Relaxed structures from a DFT study of B on Si's site next to a vacancy of O in SiO2 (P3221)

They can include metastable forms and reference structures, such as a clean host or a free molecule. Learned potentials proposed many of the starting structures, and made any amorphous part.

A periodic cell (BO95Si47, charge +1), relaxed in r2SCAN:
143
Lattice="-12.2978 4.2601 0 -2.4596 -12.7802 0 7.3787 4.2601 10.8319" pbc="T T T"
Si -6.026 -2.059 0.012
Si -10.978 -2.016 0.014
Si -1.125 -2.015 0.05
O -2.157 -6.204 0.398
O -4.583 -10.292 0.583
O -7.053 -6.049 0.607
O -11.987 -5.941 0.624
O -4.502 -1.945 0.626
O -9.502 -1.791 0.617
O -11.982 2.713 0.558
O -7.068 2.478 0.719
O -4.598 -6.79 1.149
O -9.564 1.726 1.094
O -2.126 -10.998 1.167
O -9.527 -6.721 1.155
O -7.029 -2.477 1.209
O -11.996 -2.418 1.211
O -4.575 1.803 1.196
O -1.944 -2.665 1.485
Si -1.226 -6.496 1.681
Si -10.981 2.128 1.709
Si -3.591 -10.733 1.78
Si -6.061 -6.533 1.787
Si -10.982 -6.446 1.791
Si -8.514 -2.223 1.821
Si -3.62 -2.273 1.916
Si -6.029 2.006 1.863
O 0.511 -3.446 2.242
O -11.508 -7.835 2.425
O -6.59 -7.891 2.47
O -1.679 -7.787 2.508
O -9.072 -3.55 2.537
O -6.482 0.605 2.526
O -1.654 0.678 2.463
O -1.405 -5.17 2.627
O -4.037 -3.644 2.609
Si -1.008 -3.64 2.701
O -3.551 -9.588 2.913
O -5.981 -5.383 2.923
O -3.522 -1.053 2.933
O 1.413 -1.095 2.923
O -8.472 -1.044 2.916
O -10.925 -5.332 2.959
O -5.988 3.129 3.02
Si -7.53 -8.484 3.644
Si -2.638 -8.464 3.62
Si -7.518 0.033 3.63
Si -2.614 0.111 3.624
Si -9.974 4.328 3.589
Si -5.097 -4.281 3.68
Si -10.015 -4.206 3.673
O -1.359 -2.994 4.101
O -6.039 -3.1 4.228
O -8.44 1.223 4.207
O 1.346 1.184 4.21
O -3.613 -7.358 4.267
O -8.485 -7.341 4.257
O -3.569 1.236 4.252
O -11 -3.15 4.422
O -1.723 -9.111 4.782
O -9.074 -4.858 4.816
O -1.714 -0.523 4.806
O -9.061 3.708 4.766
O -4.147 3.717 4.839
O -4.227 -4.896 4.886
O -6.707 -0.647 4.853
Si -8.549 -6.244 5.44
Si -6.146 -2.036 5.447
Si -1.244 -1.961 5.363
Si -8.54 2.315 5.393
Si 1.275 2.281 5.395
Si -3.659 -6.289 5.477
Si -3.634 2.322 5.459
B 1.405 -6.868 5.677
O 0.262 -1.881 5.911
O 2.744 2.512 6.026
O -2.184 -6.059 6.073
O -7.084 -6.006 6.076
O -9.668 -2.195 6.128
O -4.685 -1.774 6.079
O -7.098 2.549 6.072
O -2.175 2.547 6.105
O 0.318 -6.73 6.475
O -2.206 -2.495 6.533
O 2.73 -2.484 6.518
O -4.643 -6.819 6.644
O -7.118 -2.642 6.585
O 0.285 1.737 6.551
O -4.645 1.781 6.6
O -7.092 6.034 6.609
Si 1.256 -2.278 7.133
Si -1.112 -6.551 7.178
Si -3.652 -2.272 7.22
Si -6.116 1.997 7.229
Si -1.152 2.002 7.235
Si 3.723 1.993 7.201
Si -6.107 -6.526 7.252
Si -8.566 -2.462 7.273
O -1.577 -7.951 7.844
O 0.764 -3.645 7.818
O -6.662 0.602 7.823
O 3.198 0.607 7.829
O -4.135 -3.672 7.853
O -1.716 0.627 7.856
O -4.239 4.897 7.89
O -8.943 -3.807 8.101
O 3.79 -5.486 8.303
O 1.271 -1.114 8.258
O -6.014 -5.422 8.428
O -1.047 -5.445 8.357
O -3.558 -1.163 8.388
O -6.054 3.087 8.429
O -1.001 3.087 8.422
O 3.748 3.107 8.379
Si -5.047 -4.282 9.038
Si -0.147 -4.271 8.995
Si -7.601 -0.069 8.956
Si -2.624 -0.014 9.028
Si 2.248 -0.043 8.962
Si -0.034 4.226 9.031
Si 2.215 -8.591 9.118
Si -5.102 4.215 9.059
O 3.672 -3.244 9.573
O -1.1 -3.142 9.649
O 1.319 -7.38 9.672
O -5.967 -3.134 9.691
O -3.576 1.1 9.708
O 1.349 1.085 9.683
O -0.965 5.373 9.677
O -6.039 5.322 9.816
O 3.183 -0.72 10.095
O -6.65 -0.643 10.134
O -4.086 -4.906 10.178
O 0.796 -4.861 10.171
O -1.649 -0.623 10.163
O -4.11 3.625 10.182
O 0.919 3.612 10.197
O 5.38 3.484 10.417
Si 3.698 -2.113 10.718
Si 1.309 -6.237 10.824
Si -6.059 -1.98 10.816
Si -1.143 -2.011 10.806
Si -1.1 6.495 10.823

A periodic cell (BO95Si47, net moment 1 μB), relaxed in r2SCAN:
143
Lattice="-12.2978 4.2601 0 -2.4596 -12.7802 0 7.3787 4.2601 10.8319" pbc="T T T"
Si -3.593 -6.303 0.019
Si -10.996 -1.985 0.007
Si -6.066 -2.007 0.005
Si -1.16 -1.987 0.025
Si -8.533 2.269 0.007
O -4.603 -10.254 0.628
O -12.143 -6.029 0.586
O -9.531 -1.748 0.638
O -7.072 2.508 0.646
O -7.125 -6.037 0.669
O -2.159 -6 0.688
O -4.612 -1.743 0.651
O -11.991 2.509 0.654
O -9.64 -6.744 1.078
O -4.639 -6.766 1.159
O -11.992 -2.488 1.176
O -7.073 -2.506 1.167
O -2.152 -2.475 1.201
O -9.53 1.764 1.175
O -4.607 1.774 1.156
Si -11.1 -6.499 1.721
Si -3.607 -10.791 1.797
Si -6.094 -6.535 1.809
Si -1.149 -6.518 1.836
Si -8.535 -2.263 1.803
Si -3.624 -2.261 1.82
Si -10.989 1.998 1.816
Si -6.067 1.996 1.804
O -11.577 -7.876 2.413
O -6.602 -7.924 2.449
O -4.15 -3.663 2.416
O -9.07 -3.648 2.429
O -11.511 0.611 2.449
O -6.587 0.604 2.434
O -1.745 0.611 2.418
O -1.686 -7.893 2.478
O -11.002 -5.362 2.874
O -3.543 -9.677 2.985
O -6.019 -5.42 2.977
O -1.074 -5.409 3.007
O -8.461 -1.152 2.975
O -3.578 -1.17 3.013
O 1.37 -1.153 2.991
O -6.008 3.099 2.985
Si -7.532 -8.532 3.621
Si -2.618 -8.522 3.634
Si -10.039 -4.266 3.567
Si -5.073 -4.271 3.596
Si -0.138 -4.256 3.629
Si -7.519 -0.006 3.607
Si -2.638 -0.006 3.617
Si -9.987 4.262 3.612
O -10.941 -3.104 4.231
O -5.999 -3.115 4.232
O -8.452 1.143 4.246
O -8.463 -7.385 4.261
O -3.574 -7.399 4.291
O -1.08 -3.108 4.257
O -3.571 1.135 4.269
O 1.371 1.133 4.275
O -9.128 -4.911 4.736
O -9.012 3.65 4.749
O -1.677 -9.14 4.793
O -4.126 -4.874 4.756
O 0.804 -4.862 4.794
O -6.586 -0.619 4.777
O -1.666 -0.599 4.763
O -4.137 3.643 4.79
Si -8.551 -6.255 5.412
Si -3.628 -6.251 5.43
Si 1.312 -6.263 5.416
Si -6.062 -2.008 5.406
Si -1.138 -1.978 5.408
Si -8.51 2.264 5.409
Si -3.608 2.262 5.426
Si 1.311 2.26 5.433
O 0.327 -1.74 6.035
O -2.134 2.509 6.033
O -7.101 -5.964 6.061
O -2.161 -6.022 6.059
O -9.526 -1.78 6.066
O -4.604 -1.771 6.055
O -7.052 2.475 6.064
O 2.774 2.504 6.062
O 0.303 -6.768 6.573
O -4.64 -6.691 6.611
O -7.062 -2.529 6.563
O -2.129 -2.462 6.589
O 2.778 -2.482 6.575
O -4.585 1.769 6.615
O 0.317 1.764 6.607
O -7.07 6.016 6.593
Si -1.155 -6.525 7.218
Si -6.103 -6.437 7.245
Si -8.514 -2.287 7.221
Si -3.595 -2.253 7.22
Si 1.312 -2.258 7.206
Si -6.054 1.994 7.243
Si -1.154 2.01 7.217
Si 3.768 1.996 7.231
O 0.783 -3.646 7.834
O -1.699 0.628 7.84
O -1.681 -7.907 7.861
O -9.047 -3.67 7.856
O -4.081 -3.647 7.866
O -6.551 0.607 7.897
O 3.239 0.607 7.855
O -4.157 4.959 7.897
O -1.084 -5.406 8.382
O 3.887 -5.441 8.393
O -6.041 -5.297 8.398
O 1.361 -1.152 8.382
O -3.561 -1.136 8.395
O -5.999 3.136 8.386
O -1.105 3.125 8.385
O 3.832 3.106 8.405
Si 2.312 -8.522 9.032
Si -0.149 -4.253 9.009
Si -5.044 -4.199 9.043
Si -2.618 0.019 9.018
Si 2.321 -0.026 9.024
Si -5.079 4.287 9.041
Si -0.156 4.26 9.028
Si -7.442 -0.079 9.062
O -1.087 -3.103 9.639
O 1.381 -7.363 9.655
O -5.889 -2.961 9.658
O 1.402 1.115 9.695
O -3.556 1.153 9.674
O -6.035 5.404 9.703
O -1.083 5.41 9.675
O 3.924 -3.228 9.764
O 3.272 -0.689 10.145
O -4.146 -4.868 10.206
O 0.786 -4.861 10.179
O -6.455 -0.724 10.178
O -1.664 -0.594 10.167
O 0.781 3.626 10.181
O -4.135 3.659 10.193
O 5.702 3.655 10.207
B -5.693 -1.835 10.42
Si 1.313 -6.244 10.82
Si -1.185 -1.994 10.81

A periodic cell (BO95Si47, charge -1), relaxed in r2SCAN:
143
Lattice="-12.2978 4.2601 0 -2.4596 -12.7802 0 7.3787 4.2601 10.8319" pbc="T T T"
Si -6.049 -10.55 0.013
Si -6.057 -1.997 0.008
Si -8.541 2.295 0.019
B -13.755 -6.377 0.141
O -4.573 -10.337 0.576
O -9.479 -1.715 0.635
O -4.6 -1.718 0.635
O -11.972 2.472 0.646
O -2.19 -6.022 0.686
O -7.07 2.524 0.651
O -7.265 -6.104 0.753
O -12.531 -6.211 0.904
O -9.868 -6.685 0.977
O -4.706 -6.761 1.069
O -2.14 -2.543 1.112
O -7.047 -2.523 1.176
O -11.967 -2.361 1.154
O -9.512 1.734 1.19
O -4.608 1.748 1.181
Si -3.276 -10.827 1.5
Si -11.264 -6.526 1.789
Si -6.122 -6.543 1.8
Si -1.129 -6.456 1.819
Si -8.515 -2.276 1.804
Si -3.568 -2.212 1.781
Si -10.97 1.998 1.825
Si -6.066 2.005 1.81
O -1.42 0.617 2.342
O -9.09 -3.654 2.409
O -4.126 -3.569 2.446
O -6.541 -7.929 2.507
O -1.539 -7.829 2.519
O 0.799 -3.63 2.492
O -6.614 0.627 2.453
O -11.426 -7.929 2.593
O -3.307 -9.708 2.747
O -11.036 -5.356 2.905
O -5.991 -5.38 2.915
O -3.408 -1.052 2.885
O -1.116 -5.32 2.967
O -8.448 -1.178 2.986
O 1.406 -1.153 2.995
O -5.998 3.117 2.983
Si -2.539 -8.562 3.546
Si -2.419 0.086 3.491
Si -7.516 -8.532 3.642
Si -10.06 -4.266 3.559
Si -5.044 -4.257 3.577
Si -0.165 -4.22 3.646
Si -7.529 -0.016 3.619
Si -9.948 4.216 3.692
O -3.378 1.232 4.13
O -3.551 -7.476 4.227
O -10.947 -3.086 4.216
O -8.438 -7.362 4.255
O -5.989 -3.148 4.266
O -1.103 -3.083 4.291
O -8.481 1.098 4.286
O 1.386 1.083 4.329
O -9.132 -4.895 4.729
O -4.077 -4.925 4.682
O -1.653 -9.163 4.763
O 0.748 -4.866 4.813
O -6.584 -0.637 4.772
O -1.621 -0.568 4.754
O -4.173 3.625 4.837
O -9.039 3.577 4.87
Si -3.605 -6.313 5.356
Si 1.293 -6.262 5.411
Si -8.538 -6.232 5.404
Si -6.084 -2.025 5.422
Si -1.188 -1.956 5.449
Si -3.574 2.231 5.383
Si 1.327 2.257 5.433
Si -8.535 2.177 5.49
O -2.147 -6.087 6.014
O -9.542 -1.767 6.041
O -7.091 -5.922 6.05
O -4.642 -1.762 6.076
O 0.27 -1.754 6.113
O -2.141 2.537 6.062
O 2.795 2.511 6.054
O -7.08 2.336 6.161
O -4.632 -6.686 6.547
O -4.581 1.624 6.504
O 0.309 -6.785 6.584
O 2.721 -2.575 6.618
O -7.1 -2.54 6.562
O -2.214 -2.452 6.605
O 0.334 1.813 6.629
O -7.054 6.017 6.581
Si -1.16 -6.549 7.207
Si -6.076 -6.413 7.219
Si -8.547 -2.264 7.219
Si -1.142 2.044 7.228
Si 3.782 1.987 7.219
Si 1.274 -2.285 7.26
Si -3.669 -2.209 7.284
Si -5.992 1.87 7.27
O 3.238 0.597 7.831
O -1.658 0.653 7.846
O -4.119 4.952 7.816
O -1.674 -7.928 7.867
O 3.204 -7.904 7.85
O 0.736 -3.657 7.901
O -4.256 -3.498 8.039
O -6.438 0.52 8.026
O 3.841 -5.388 8.348
O -1.123 -5.424 8.367
O -6.034 -5.325 8.409
O 1.372 -1.158 8.416
O -3.574 -1.035 8.382
O -5.86 3.069 8.354
O -1.117 3.149 8.408
O 3.839 3.079 8.405
Si 2.302 -8.533 9.033
Si 2.328 -0.01 9.02
Si -2.595 0.061 9.017
Si -5.005 4.282 8.981
Si -0.159 4.278 9.046
Si -0.197 -4.293 9.054
Si -7.457 -0.124 9.14
Si -5.218 -4.147 9.196
O -5.982 5.39 9.632
O 1.333 -7.42 9.677
O -1.151 -3.156 9.684
O 3.91 -3.158 9.673
O 1.41 1.142 9.678
O -3.505 1.214 9.677
O -1.07 5.449 9.671
O -6.228 -3.158 9.935
O -1.635 -0.592 10.135
O 0.743 -4.919 10.206
O 3.289 -0.635 10.153
O 0.762 3.637 10.209
O 5.722 3.628 10.176
O -4.036 3.732 10.155
O -4.203 -4.852 10.262
O -6.7 -0.83 10.344
Si -1.297 -2.015 10.821
Si 3.768 -2.033 10.809
Si 6.255 2.244 10.805
Si -3.565 2.346 10.825
